Relaxed crystal structures

Er7PtS5 (Cmcm), relaxed in r2SCAN:
{"group": "Cmcm", "cell": {"a": 3.8, "b": 12.701, "c": 23.191}, "sites": [["Er", "4c", 0, 0.4655, 0.25], ["Er", "8f", 0, 0.0907, 0.6116], ["Er", "8f", 0, 0.1938, 0.1785], ["Er", "8f", 0, 0.3621, 0.5365], ["Pt", "4c", 0, 0.8024, 0.25], ["S", "4a", 0, 0, 0], ["S", "8f", 0, 0.2755, 0.0707], ["S", "8f", 0, 0.4495, 0.6409]]}

Ta2Pt3S8 (Pbam), relaxed in r2SCAN:
{"group": "Pbam", "cell": {"a": 10.618, "b": 14.634, "c": 3.46}, "sites": [["Pt", "2a", 0, 0, 0], ["Pt", "4g", 0.1416, 0.2751, 0], ["Ta", "4h", 0.199, 0.8761, 0.5], ["S", "4g", 0.0321, 0.8427, 0], ["S", "4g", 0.2204, 0.9982, 0], ["S", "4h", 0.0703, 0.372, 0.5], ["S", "4h", 0.2362, 0.7107, 0.5]]}

HgPt2S3 (P-3m1), relaxed in r2SCAN:
{"group": "P-3m1", "cell": {"a": 7.125, "c": 5.296}, "sites": [["Hg", "2d", "1/3", "2/3", 0.3736], ["Pt", "1a", 0, 0, 0], ["Pt", "3e", 0.5, 0, 0], ["S", "6i", 0.1728, 0.8272, 0.7748]]}

Y2PtS (Cmcm), relaxed in r2SCAN:
{"group": "Cmcm", "cell": {"a": 3.834, "b": 22.429, "c": 4.091}, "sites": [["Y", "4c", 0, 0.0669, 0.25], ["Y", "4c", 0, 0.317, 0.25], ["Pt", "4c", 0, 0.4511, 0.25], ["S", "4c", 0, 0.1929, 0.25]]}

Er2PtS (Cmcm), relaxed in r2SCAN:
{"group": "Cmcm", "cell": {"a": 3.783, "b": 22.135, "c": 4.039}, "sites": [["Er", "4c", 0, 0.0669, 0.25], ["Er", "4c", 0, 0.318, 0.25], ["Pt", "4c", 0, 0.4505, 0.25], ["S", "4c", 0, 0.1935, 0.25]]}

Pt3Bi2S2 (I213), relaxed in r2SCAN:
{"group": "I2_13", "cell": {"a": 8.495}, "sites": [["Pt", "12b", 0.2916, 0, 0.25], ["Bi", "8a", 0.0087, 0.0087, 0.0087], ["S", "8a", 0.273, 0.273, 0.273]]}

Pt3Bi2S2 (I213), relaxed in r2SCANh:
{"group": "I2_13", "cell": {"a": 8.468}, "sites": [["Pt", "12b", 0.2912, 0, 0.25], ["Bi", "8a", 0.0087, 0.0087, 0.0087], ["S", "8a", 0.2732, 0.2732, 0.2732]]}

PtSc6S4 (Cmcm), relaxed in r2SCAN:
{"group": "Cmcm", "cell": {"a": 3.62, "b": 12.103, "c": 18.775}, "sites": [["Pt", "4c", 0, 0.1668, 0.25], ["Sc", "4a", 0, 0, 0], ["Sc", "4c", 0, 0.8317, 0.25], ["Sc", "8f", 0, 0.273, 0.0902], ["Sc", "8f", 0, 0.4438, 0.6659], ["S", "8f", 0, 0.086, 0.6241], ["S", "8f", 0, 0.3594, 0.5394]]}
